Relaxed structures: PbTiO3/CaSnO3 on Sr0.5Pb0.5Hf0.5Ti0.5O3(001)

Each layer is strained to the substrate's lattice, and an alloy is one ordered cell. In a superlattice, the layers' middles were held while the interfaces relaxed.

Bulk CaSnO3, strained in its (001) plane, started from a⁻a⁻c⁺ tilts (CaSnO3), relaxed in r2SCAN:
{"group": "Pnma", "cell": {"a": 5.67, "b": 7.829, "c": 5.67}, "sites": [["Ca", "4c", 0.048, 0.75, 0.4889], ["O", "4c", 0.0388, 0.25, 0.1038], ["O", "8d", 0.2031, 0.0534, 0.7015], ["Sn", "4a", 0, 0, 0]]}

Bulk CaSnO3, strained in its (001) plane, started from a⁻a⁻c⁻ tilts (CaSnO3), relaxed in r2SCAN:
{"group": "Imma", "cell": {"a": 5.67, "b": 7.87, "c": 5.67}, "sites": [["Ca", "4e", 0, 0.25, 0.5215], ["O", "4e", 0, 0.25, 0.1099], ["O", "8g", 0.25, 0.0611, 0.75], ["Sn", "4a", 0, 0, 0]]}

A superlattice of the two layers (11 Ca, 72 O, 13 Pb, 11 Sn and 13 Ti atoms), relaxed in r2SCAN:
120
Lattice="5.67 0 0 0 5.67 0 0 0 46.701" pbc="T T T"
Ti 2.793 2.755 0.105
Sn 0.003 5.623 0.077
O 4.063 1.326 0.378
O 4.376 4.087 0.397
Ca 5.626 2.603 1.927
Ca 2.872 5.386 1.929
O 0.549 0.213 2.012
O 2.333 2.988 1.957
O 3.953 1.125 3.512
O 4.534 3.969 3.505
Sn 5.652 0.002 3.943
Sn 2.843 2.825 3.933
O 1.14 1.68 4.35
O 1.688 4.507 4.325
Ca 2.764 0.269 5.867
O 3.432 2.608 5.881
Ca 0.066 3.105 5.877
O 5.07 5.44 5.885
O 1.143 1.684 7.411
O 1.692 4.519 7.411
Sn 0 0 7.829
Sn 2.835 2.835 7.829
O 3.978 1.151 8.247
O 4.527 3.986 8.247
O 0.589 0.22 9.787
Ca 5.607 2.563 9.787
O 2.246 3.055 9.787
Ca 2.898 5.398 9.787
O 3.978 1.151 11.326
O 4.527 3.986 11.326
Sn 0 0 11.744
Sn 2.835 2.835 11.744
O 1.143 1.684 12.162
O 1.692 4.519 12.162
Ca 2.772 0.272 13.701
O 3.424 2.615 13.701
Ca 0.063 3.107 13.701
O 5.081 5.45 13.701
O 1.142 1.681 15.221
O 1.69 4.522 15.246
Sn 2.832 2.832 15.65
Sn 5.663 0.008 15.653
O 3.97 1.151 16.073
O 4.521 3.992 16.083
O 0.572 0.242 17.603
Ca 5.596 2.587 17.637
O 2.242 3.034 17.595
Ca 2.88 5.387 17.604
O 3.964 1.165 19.164
O 4.479 4.015 19.182
Sn 5.659 0.008 19.551
Sn 2.795 2.822 19.555
O 1.652 4.508 19.863
O 1.066 1.741 19.964
O 3.276 2.762 21.549
Pb 2.79 0.154 21.589
Ca 0.007 3.083 21.638
O 5.339 5.484 21.57
O 1.291 1.446 23.23
O 1.474 4.2 23.268
Ti 5.639 0.18 23.446
Ti 2.882 3.004 23.44
O 4.206 1.316 23.624
O 4.31 4.132 23.631
Pb 2.848 0.274 25.437
O 2.663 2.707 25.396
Pb 0.045 3.108 25.405
O 0.181 5.556 25.394
O 4.251 1.333 27.228
O 4.256 4.176 27.227
Ti 0.01 0.161 27.332
Ti 2.849 2.999 27.331
O 1.427 1.329 27.456
O 1.417 4.168 27.452
Pb 2.831 0.203 29.292
O 2.986 2.745 29.273
Pb 0.025 3.038 29.288
O 5.522 5.58 29.273
O 1.417 1.418 31.09
O 1.418 4.253 31.09
Ti 0 0 31.212
Ti 2.835 2.835 31.212
O 4.252 1.417 31.333
O 4.253 4.252 31.333
O 0.158 -0.001 33.148
Pb 2.861 0.002 33.148
O 2.677 2.834 33.148
Pb 5.644 2.837 33.148
O 4.252 1.417 34.962
O 4.253 4.252 34.962
Ti 0 0 35.084
Ti 2.835 2.835 35.084
O 1.417 1.418 35.206
O 1.418 4.253 35.206
O 5.512 0.001 37.02
Pb 0.026 2.833 37.02
O 2.993 2.836 37.02
Pb 2.809 5.668 37.02
O 1.415 1.506 38.845
O 1.418 4.343 38.843
Ti 5.655 5.53 38.948
Ti 2.852 2.692 38.962
O 4.251 1.483 39.056
O 4.256 4.32 39.055
O 0.145 0.128 40.898
Pb 0.037 2.571 40.884
O 2.689 2.971 40.897
Pb 2.811 5.393 40.887
O 4.266 1.514 42.706
O 4.249 4.342 42.717
Ti 5.646 5.527 42.822
O 1.41 1.536 42.943
Ti 2.861 2.68 42.864
O 1.418 4.366 42.954
Pb 0.013 2.655 44.721
Pb 2.8 5.435 44.742
O 5.459 0.153 44.755
O 3.038 2.937 44.792
O 1.265 1.66 46.559
O 1.651 4.438 46.56
